Relaxed structures from a DFT study of Ni on Hf's site in HfO2 (P21/c)

They can include metastable forms, forms that only their symmetry keeps from distorting, and reference structures, such as a clean host or a free molecule. Many lattices were held, and may come from another functional. Learned potentials proposed many of the starting structures, and made any amorphous part.

A supercell with the defect (47 Hf, 1 Ni and 96 O atoms, charge +2, net moment 4 μB), relaxed in HSE06:
144
Lattice="-4.2489 10.3633 -5.2169 4.2489 10.3633 5.2169 11.0918 -5.1816 -5.2374" pbc="T T T"
Ni 7.725 5.25 -8.606
O 6.261 6.429 -8.079
O 6.622 3.797 -7.668
O 6.619 9.007 -7.723
O 8.46 6.02 -7.093
O 3.39 6.076 -7.055
O 8.488 11.222 -7.054
O 8.471 0.837 -7.016
Hf 5.079 4.945 -6.757
Hf 5.082 10.164 -6.748
Hf 7.293 2.355 -6.301
Hf 2.219 7.566 -6.328
Hf 7.299 7.565 -6.334
O 9.034 3.457 -6.1
O 9.07 -1.771 -6.046
O 3.895 3.473 -6.004
O 9.022 8.632 -6.039
O -1.216 8.689 -5.955
O 3.916 8.655 -6.033
O 10.672 -3.753 -5.544
O 10.855 1.247 -5.354
O 5.745 6.449 -5.392
O 5.732 1.251 -5.328
O 10.85 6.438 -5.347
O 0.616 6.461 -5.334
O 0.599 11.631 -5.319
O 5.742 11.627 -5.343
O 10.886 11.676 -5.349
O 6.21 3.92 -5.096
O 1.116 9.113 -5.119
O 6.226 9.107 -5.117
O 11.255 14.582 -4.992
O 8.067 6.867 -4.481
O 8.051 1.732 -4.422
O 2.941 6.895 -4.442
O -2.281 11.955 -4.428
O 2.921 12.091 -4.419
O 8.066 12.082 -4.434
Hf -0.397 7.905 -4.18
Hf 9.74 -2.365 -4.117
Hf 4.651 2.8 -4.135
Hf 9.77 2.793 -4.147
Hf 4.66 7.992 -4.149
Hf 9.753 7.994 -4.148
Hf -0.39 13.2 -4.12
Hf 4.654 13.175 -4.144
Hf 9.779 13.221 -4.126
Hf 6.867 0.22 -3.702
Hf 11.985 0.205 -3.712
Hf 1.788 5.391 -3.706
Hf 6.881 5.392 -3.717
Hf 11.986 5.395 -3.7
Hf 1.769 10.58 -3.703
Hf 6.88 10.592 -3.704
Hf 11.976 10.58 -3.697
Hf 6.867 15.763 -3.706
O 8.588 -0.85 -3.431
O 3.465 4.283 -3.387
O 8.602 4.306 -3.439
O -1.811 9.471 -3.395
O 3.461 9.48 -3.414
O 8.579 9.474 -3.413
O 3.471 14.681 -3.405
O 8.557 14.655 -3.402
O 5.309 6.506 -2.752
O 5.3 1.332 -2.717
O 10.43 1.328 -2.742
O 0.213 6.496 -2.726
O 10.42 6.517 -2.739
O 0.146 11.677 -2.734
O 5.3 11.696 -2.735
O 10.421 11.689 -2.733
O 5.308 16.88 -2.724
O 5.787 -1.328 -2.511
O 5.784 3.847 -2.492
O 10.905 3.839 -2.515
O 0.675 3.859 -2.523
O 0.57 9.025 -2.535
O 5.774 9.028 -2.501
O 10.906 9.029 -2.513
O 0.674 14.203 -2.505
O 5.779 14.21 -2.508
O 2.497 0.892 -1.757
O 7.611 0.876 -1.814
O 12.715 6.036 -1.828
O 2.511 6.051 -1.821
O 7.625 6.066 -1.84
O 2.468 11.219 -1.811
O 7.618 11.243 -1.822
O 2.507 16.456 -1.797
Hf 4.231 -0.207 -1.528
Hf -0.899 4.97 -1.529
Hf 4.23 4.973 -1.533
Hf 9.335 4.964 -1.545
Hf 4.215 10.146 -1.531
Hf 9.331 10.15 -1.539
Hf -0.853 10.165 -1.465
Hf -0.893 15.335 -1.518
Hf 4.228 15.326 -1.545
Hf 1.333 2.44 -1.176
Hf 6.45 2.378 -1.095
Hf 11.566 2.37 -1.089
Hf 1.331 7.541 -1.088
Hf 6.451 7.56 -1.102
Hf 11.54 7.551 -1.099
Hf 1.333 12.743 -1.078
Hf 6.44 12.734 -1.094
Hf 1.351 17.931 -1.072
O 13.307 3.431 -0.821
O 3.038 3.459 -0.761
O 8.151 3.471 -0.808
O 3.027 8.642 -0.806
O 8.15 8.662 -0.793
O 3.034 13.832 -0.815
O 4.886 6.443 -0.129
O 9.983 6.439 -0.129
O 4.867 11.625 -0.131
O 0.268 3.903 0.122
O 5.35 3.935 0.125
O 10.47 3.924 0.093
O 0.241 9.106 0.107
O 5.338 9.112 0.121
O 10.475 9.107 0.095
O 0.223 14.311 0.111
O 5.346 14.306 0.092
O 2.081 6.863 0.78
O 7.189 6.905 0.789
O 12.282 6.915 0.795
O 2.06 12.092 0.8
O 7.173 12.073 0.806
O 2.063 17.321 0.853
Hf 3.785 7.975 1.075
Hf 8.903 7.995 1.074
Hf 3.78 13.177 1.057
Hf 6.022 5.423 1.519
Hf 6.003 10.573 1.52
O 2.569 4.211 1.833
O 2.607 9.473 1.802
O 7.706 9.48 1.84
O 2.619 14.694 1.796
O 4.438 6.497 2.485
O 4.453 11.708 2.467
O 4.914 9.016 2.758
Hf 3.329 10.117 3.677
